Relaxed point defects in MgAsK (P4/nmm)

Each is one defect in a periodic cell, named by the atoms that it adds and removes. Nearby atoms may have rearranged, and its site needn't be the most stable one. Unless it was free, the lattice is the bulk crystal's, which may come from another functional.

One interstitial Mg atom (As32K32Mg33, charge +2), relaxed in r2SCAN+rVV10:
97
Lattice="9.0615 9.0615 -7.6994 9.0615 -9.0615 -7.6994 -9.0615 9.0615 -7.6994" pbc="T T T"
K 7.96 7.922 -20.336
K 10.21 5.641 -18.178
K 5.686 5.67 -18.224
K 5.666 10.166 -18.186
As 7.96 3.373 -16.921
As 12.458 3.354 -16.885
As 3.398 7.889 -16.885
As 7.917 7.892 -16.871
As 3.398 12.417 -16.892
As 3.398 3.348 -16.812
Mg 3.398 0.901 -15.719
Mg 1.03 3.394 -15.534
Mg 5.762 3.396 -15.527
Mg 7.935 1.126 -15.435
Mg 12.458 1.082 -15.444
Mg 16.98 1.125 -15.436
Mg 10.212 3.366 -15.41
Mg 14.705 3.366 -15.411
Mg 7.958 5.63 -15.427
Mg 12.458 5.63 -15.417
Mg 3.399 5.678 -15.423
Mg 1.137 7.908 -15.422
Mg 5.659 7.909 -15.422
Mg 10.195 7.904 -15.418
Mg 3.398 10.18 -15.438
Mg 7.933 10.164 -15.414
Mg 1.143 12.423 -15.411
Mg 5.652 12.423 -15.411
Mg 3.397 14.645 -15.405
Mg 1.174 16.904 -15.438
As 10.181 1.094 -13.956
As 14.735 1.093 -13.957
As 1.268 1.171 -13.999
As 5.522 1.173 -13.996
Mg 3.388 2.888 -13.875
As 1.173 5.554 -13.921
As 5.624 5.56 -13.921
As 10.184 5.623 -13.944
As 1.128 10.164 -13.949
As 5.666 10.165 -13.95
As 1.163 14.702 -13.917
K 12.459 3.349 -12.654
K -1.153 7.917 -12.669
K 7.945 7.918 -12.668
K 3.397 8.178 -12.693
K 12.458 -1.158 -12.643
K 3.395 -1.142 -12.619
K 7.893 -1.14 -12.637
K -1.118 3.33 -12.644
K 7.911 3.332 -12.645
K -1.12 12.426 -12.647
K 3.397 12.432 -12.63
K 3.399 5.233 -11.6
K -3.335 10.136 -10.56
K 5.645 -3.421 -10.478
K 10.172 -3.392 -10.526
K 10.192 1.104 -10.486
K 1.205 1.174 -10.502
K 5.589 1.175 -10.5
K -3.41 5.585 -10.507
K 10.208 5.584 -10.506
K 1.119 10.162 -10.475
K 5.674 10.161 -10.476
K 0.73 5.686 -10.372
K 6.065 5.685 -10.368
As -5.663 7.772 -9.297
As 7.894 -5.689 -9.224
As 3.397 -1.163 -9.175
As 7.94 -1.171 -9.171
As -1.154 3.371 -9.157
As 7.949 3.37 -9.157
As 3.397 7.844 -9.249
As 3.397 3.343 -9.124
As -1.189 7.925 -9.13
As 7.983 7.924 -9.13
Mg 7.898 -3.433 -7.728
Mg 5.661 -1.158 -7.719
Mg 3.397 1.088 -7.68
Mg 7.923 1.102 -7.715
Mg 1.121 3.368 -7.688
Mg 5.674 3.367 -7.688
Mg 3.396 5.624 -7.721
Mg -3.441 7.843 -7.738
Mg 1.126 7.891 -7.701
Mg 5.667 7.891 -7.701
Mg -1.173 5.63 -7.638
Mg 7.967 5.629 -7.637
As 5.673 -3.439 -6.244
As 1.125 1.101 -6.24
As 5.67 1.1 -6.239
As -3.431 5.641 -6.217
As 1.127 5.643 -6.241
As 5.666 5.641 -6.241
K 3.396 -1.18 -4.982
K -1.149 3.365 -4.95
K 3.396 3.369 -4.934
K 1.067 1.071 -2.862

One K vacancy (As32K31Mg32, charge -1), relaxed in r2SCAN+rVV10:
95
Lattice="9.0615 9.0615 -7.6994 9.0615 -9.0615 -7.6994 -9.0615 9.0615 -7.6994" pbc="T T T"
K 8.057 8.058 -20.226
K 5.669 5.669 -18.158
K 10.195 5.68 -18.141
K 5.68 10.195 -18.141
As 3.409 3.409 -16.888
As 7.926 3.392 -16.845
As 12.463 3.393 -16.845
As 3.392 7.926 -16.845
As 7.89 7.891 -16.842
As 3.392 12.464 -16.845
Mg 3.395 1.133 -15.426
Mg 7.922 1.133 -15.379
Mg 12.467 1.134 -15.379
Mg 1.133 3.395 -15.426
Mg 5.647 3.398 -15.371
Mg 10.194 3.404 -15.377
Mg 3.398 5.648 -15.372
Mg 7.917 5.662 -15.375
Mg 1.133 7.923 -15.379
Mg 5.662 7.918 -15.375
Mg 3.404 10.195 -15.377
Mg 1.133 12.467 -15.379
As 1.133 1.133 -14.023
As 5.649 1.133 -13.914
As 10.194 1.133 -13.906
As 14.74 1.133 -13.915
As 1.133 5.649 -13.915
As 5.645 5.645 -13.892
As 10.194 5.673 -13.929
As 1.133 10.195 -13.906
As 5.673 10.195 -13.93
As 1.133 14.74 -13.915
K 7.943 7.944 -12.661
K 7.918 -1.137 -12.615
K 12.469 -1.136 -12.615
K 7.918 3.402 -12.615
K 12.469 3.402 -12.615
K -1.138 7.919 -12.615
K 3.401 7.919 -12.615
K -1.137 12.47 -12.615
K 3.402 12.47 -12.616
K 3.269 -1.003 -12.527
K -1.004 3.27 -12.527
K 3.269 3.27 -12.526
K 5.659 -3.392 -10.459
K 10.195 -3.395 -10.465
K -3.392 5.66 -10.459
K 5.659 5.659 -10.459
K 10.195 5.662 -10.465
K -3.396 10.195 -10.465
K 5.662 10.195 -10.465
K 5.648 1.134 -10.441
K 10.196 1.134 -10.442
K 1.134 5.649 -10.442
K 1.134 10.196 -10.443
As 7.919 -5.652 -9.189
As -5.653 7.919 -9.189
As 7.918 7.919 -9.188
As 3.438 -1.171 -9.142
As 7.935 -1.135 -9.146
As -1.171 3.438 -9.143
As 3.438 3.438 -9.142
As 7.936 3.402 -9.146
As -1.136 7.936 -9.146
As 3.401 7.936 -9.146
Mg 1.133 -1.094 -7.778
Mg -1.093 1.134 -7.778
Mg 3.359 1.133 -7.778
Mg 1.133 3.36 -7.778
Mg 7.932 -7.928 -7.726
Mg 5.68 -5.663 -7.672
Mg 3.41 -3.399 -7.675
Mg 7.929 -3.414 -7.672
Mg 5.665 -1.144 -7.675
Mg 7.924 1.133 -7.678
Mg -3.399 3.411 -7.675
Mg 5.665 3.41 -7.675
Mg -5.663 5.681 -7.672
Mg -1.144 5.666 -7.675
Mg 3.41 5.666 -7.675
Mg 7.929 5.68 -7.672
Mg -7.929 7.932 -7.726
Mg -3.414 7.93 -7.672
Mg 1.133 7.924 -7.678
Mg 5.68 7.929 -7.672
As 5.683 -3.417 -6.192
As 1.133 1.133 -6.24
As 5.655 1.133 -6.23
As -3.417 5.683 -6.192
As 1.133 5.655 -6.23
As 5.682 5.683 -6.192
K 3.381 -1.117 -4.962
K -1.117 3.382 -4.962
K 3.381 3.381 -4.963
K 1.134 1.134 -2.768

One Mg vacancy (As32K32Mg31, charge -2), relaxed in r2SCAN+rVV10:
95
Lattice="9.0615 9.0615 -7.6994 9.0615 -9.0615 -7.6994 -9.0615 9.0615 -7.6994" pbc="T T T"
K 7.931 7.922 -20.34
K 5.67 5.662 -18.157
K 10.202 5.682 -18.182
K 5.672 10.194 -18.169
As 3.398 3.543 -16.952
As 7.925 3.39 -16.867
As 12.46 3.402 -16.889
As 7.924 7.93 -16.854
As 3.399 7.975 -16.864
As 3.398 12.413 -16.864
Mg 12.46 1.133 -15.406
Mg 1.24 3.292 -15.399
Mg 5.557 3.292 -15.398
Mg 10.188 3.391 -15.415
Mg 7.899 5.634 -15.398
Mg 3.398 5.667 -15.448
Mg 12.46 5.658 -15.41
Mg 1.14 7.923 -15.382
Mg 5.657 7.923 -15.382
Mg 10.189 7.924 -15.399
Mg 3.398 10.194 -15.392
Mg 7.924 10.194 -15.387
Mg 1.14 12.465 -15.382
Mg 3.398 14.721 -15.448
Mg 7.932 1.133 -15.349
Mg 16.988 1.133 -15.348
As 10.24 1.132 -13.933
As 14.679 1.133 -13.933
As 1.141 5.66 -13.93
As 5.655 5.66 -13.929
As 10.195 5.658 -13.943
As 1.129 10.194 -13.909
As 5.668 10.194 -13.909
As 1.141 14.728 -13.93
As 0.989 1.132 -13.846
As 5.807 1.132 -13.846
K 3.397 -0.96 -12.77
K 3.397 3.224 -12.77
K 7.926 -1.14 -12.64
K 12.458 -1.141 -12.629
K -1.132 3.403 -12.64
K 7.926 3.403 -12.64
K 12.459 3.405 -12.629
K -1.152 7.935 -12.616
K 3.398 7.902 -12.637
K 7.947 7.934 -12.616
K -1.152 12.452 -12.615
K 3.398 12.486 -12.638
K 5.657 -3.379 -10.482
K 10.189 -3.399 -10.457
K 1.114 1.134 -10.466
K 5.684 1.133 -10.466
K 10.187 1.133 -10.47
K 1.14 5.645 -10.482
K 5.658 5.645 -10.482
K -3.392 5.666 -10.458
K 10.19 5.665 -10.458
K 1.108 10.195 -10.46
K 5.69 10.194 -10.461
K -3.572 10.194 -10.328
As -5.663 7.784 -9.252
As 7.932 -5.671 -9.168
As 3.398 -1.13 -9.173
As 7.934 -1.132 -9.154
As -1.137 3.397 -9.155
As 3.399 3.395 -9.173
As 7.934 3.397 -9.155
As -1.136 7.937 -9.168
As 3.398 7.925 -9.189
As 7.932 7.937 -9.168
Mg 5.669 -5.671 -7.716
Mg 7.959 -3.428 -7.699
Mg 5.669 -1.138 -7.699
Mg 3.398 1.133 -7.699
Mg 7.934 1.133 -7.688
Mg -3.405 3.403 -7.683
Mg 1.128 3.403 -7.699
Mg 5.669 3.403 -7.699
Mg -1.163 5.693 -7.699
Mg 3.398 5.669 -7.71
Mg 7.959 5.693 -7.699
Mg 1.127 7.936 -7.715
Mg 5.669 7.936 -7.715
Mg -7.822 8.035 -7.699
Mg -3.504 8.035 -7.699
As 5.662 -3.403 -6.244
As 1.136 1.133 -6.226
As 5.661 1.132 -6.226
As -3.406 5.666 -6.23
As 1.134 5.668 -6.244
As 5.662 5.668 -6.244
K 3.397 -1.153 -4.932
K -1.115 3.39 -4.916
K 3.398 3.419 -4.933
K 1.308 1.134 -2.628
